Relaxed point defects in Si (Fd-3m)

Each is one defect in a periodic cell, named by the atoms that it adds and removes. Nearby atoms may have rearranged, and its site needn't be the most stable one. Unless it was free, the lattice is the bulk crystal's, which may come from another functional.

In in place of one Si atom (InSi53, charge +1), loosely relaxed in r2SCAN:
54
Lattice="8.1664 -8.1664 0 8.1664 0 8.1664 0 -8.1664 8.1664" pbc="T T T"
Si 4.764 -3.402 2.05
Si 7.403 -6.043 2.199
Si 2.126 -0.761 2.199
Si 8.828 -10.229 3.417
Si 6.102 -7.503 3.418
Si 3.393 -4.773 3.383
Si 7.484 -8.85 4.782
Si 4.758 -6.123 4.764
Si 10.212 -6.12 4.784
Si 2.044 -3.41 4.765
Si 7.485 -3.393 4.766
Si 4.771 -0.681 4.765
Si 8.86 -12.92 6.096
Si 6.121 -10.212 6.133
Si 11.572 -10.211 6.115
Si 3.413 -7.47 6.095
Si 8.847 -7.485 6.123
Si 6.122 -4.76 6.114
Si 2.139 -6.031 7.412
Si 7.393 -0.77 7.418
Si 7.507 -11.569 7.482
Si 4.764 -8.825 7.48
Si 10.21 -8.849 7.479
Si 7.484 -6.121 7.48
Si 12.932 -6.143 7.482
Si 4.765 -3.403 7.494
Si 10.191 -3.399 7.483
In 8.85 -15.648 8.777
Si 6.138 -12.942 8.81
Si 11.588 -12.911 8.831
Si 3.392 -10.193 8.81
Si 8.855 -10.206 8.842
Si 14.272 -10.225 8.831
Si 6.128 -7.478 8.842
Si 11.568 -7.494 8.841
Si 8.84 -4.763 8.841
Si 10.215 -11.566 10.2
Si 12.929 -8.852 10.2
Si 7.493 -8.84 10.194
Si 4.768 -6.117 10.199
Si 10.202 -6.131 10.192
Si 7.48 -3.403 10.199
Si 6.133 -10.199 11.549
Si 11.593 -15.632 11.584
Si 8.867 -12.907 11.585
Si 14.293 -12.93 11.568
Si 11.569 -10.206 11.568
Si 8.848 -7.485 11.559
Si 12.932 -11.567 12.932
Si 10.205 -8.84 12.929
Si 7.492 -6.129 12.929
Si 14.281 -15.665 14.261
Si 11.576 -12.924 14.298
Si 8.836 -10.217 14.262

In in place of one Si atom (InSi127, atomic moments summing to 0.5 μB), relaxed in r2SCAN:
128
Lattice="10.8886 -10.8886 0 10.8886 0 10.8886 0 -10.8886 10.8886" pbc="T T T"
Si 7.482 -6.121 2.044
Si 4.768 -3.406 2.044
Si 10.125 -8.763 2.162
Si 2.127 -0.762 2.162
Si 11.571 -12.954 3.429
Si 8.822 -10.207 3.43
Si 6.123 -7.489 3.399
Si 3.4 -4.765 3.399
Si 10.209 -11.568 4.772
Si 7.471 -8.849 4.78
Si 12.931 -8.846 4.773
Si 4.761 -6.128 4.762
Si 10.21 -6.108 4.781
Si 2.04 -3.418 4.78
Si 7.488 -3.4 4.762
Si 4.78 -0.678 4.781
Si 11.573 -15.651 6.125
Si 8.847 -12.93 6.13
Si 14.293 -12.932 6.124
Si 6.126 -10.204 6.125
Si 11.569 -10.208 6.129
Si 3.4 -7.489 6.12
Si 8.845 -7.484 6.124
Si 6.124 -4.764 6.118
Si 10.21 -14.294 7.486
Si 7.483 -11.567 7.486
Si 12.933 -11.57 7.488
Si 4.777 -8.848 7.471
Si 10.207 -8.844 7.488
Si 15.657 -8.847 7.486
Si 2.041 -6.112 7.471
Si 7.485 -6.124 7.489
Si 12.93 -6.12 7.486
Si 4.765 -3.404 7.489
Si 10.208 -3.415 7.47
Si 7.473 -0.68 7.47
Si 11.585 -18.351 8.818
Si 8.85 -15.654 8.849
Si 14.291 -15.653 8.847
Si 6.123 -12.927 8.849
Si 11.569 -12.931 8.846
Si 17.013 -12.93 8.847
Si 3.427 -10.192 8.817
Si 8.847 -10.208 8.846
Si 14.293 -10.207 8.846
Si 6.124 -7.486 8.847
Si 11.571 -7.484 8.846
Si 8.847 -4.764 8.847
Si 2.138 -8.751 10.122
Si 10.112 -0.775 10.122
Si 10.219 -17.016 10.208
Si 7.486 -14.291 10.209
Si 12.932 -14.289 10.208
Si 4.761 -11.558 10.207
Si 10.208 -11.569 10.208
Si 15.651 -11.569 10.208
Si 18.379 -8.858 10.207
Si 7.488 -8.845 10.208
Si 12.931 -8.846 10.208
Si 4.778 -6.11 10.212
Si 10.208 -6.126 10.208
Si 15.654 -6.123 10.209
Si 7.471 -3.417 10.211
Si 12.92 -3.397 10.208
In 11.57 -21.096 11.541
Si 8.842 -18.369 11.565
Si 14.319 -18.347 11.557
Si 6.125 -15.652 11.566
Si 11.573 -15.652 11.569
Si 17.013 -15.652 11.56
Si 19.708 -12.957 11.556
Si 3.409 -12.935 11.565
Si 8.847 -12.931 11.569
Si 14.294 -12.932 11.571
Si 6.126 -10.205 11.569
Si 11.569 -10.208 11.569
Si 17.013 -10.211 11.568
Si 8.845 -7.483 11.571
Si 14.292 -7.485 11.569
Si 11.566 -4.764 11.568
Si 12.931 -17.015 12.926
Si 10.211 -14.29 12.927
Si 15.657 -14.295 12.93
Si 7.487 -11.566 12.927
Si 12.931 -11.57 12.93
Si 18.377 -11.569 12.926
Si 4.763 -8.846 12.927
Si 10.208 -8.846 12.93
Si 15.652 -8.849 12.927
Si 7.483 -6.12 12.93
Si 12.928 -6.125 12.927
Si 10.208 -3.399 12.926
Si 14.318 -21.097 14.319
Si 17.012 -18.374 14.29
Si 11.569 -18.349 14.319
Si 8.85 -15.651 14.288
Si 14.292 -15.654 14.29
Si 19.737 -15.649 14.29
Si 6.127 -12.927 14.288
Si 11.571 -12.932 14.291
Si 17.016 -12.929 14.29
Si 8.845 -10.206 14.291
Si 14.294 -10.21 14.291
Si 11.568 -7.483 14.291
Si 10.211 -11.566 15.647
Si 12.928 -8.849 15.647
Si 15.653 -17.012 15.654
Si 12.931 -14.293 15.654
Si 18.376 -14.289 15.654
Si 15.656 -11.568 15.654
Si 7.484 -8.846 15.654
Si 10.209 -6.121 15.654
Si 17.013 -21.099 17.013
Si 14.293 -18.373 17.019
Si 19.737 -18.375 17.014
Si 11.567 -15.653 17.013
Si 17.014 -15.651 17.014
Si 8.849 -12.928 17.007
Si 14.291 -12.928 17.014
Si 11.569 -10.208 17.011
Si 18.376 -17.013 18.377
Si 15.653 -14.29 18.377
Si 12.928 -11.566 18.378
Si 10.211 -8.85 18.378
Si 19.711 -21.114 19.704
Si 17.017 -18.376 19.739
Si 14.289 -15.648 19.739
Si 11.552 -12.954 19.705
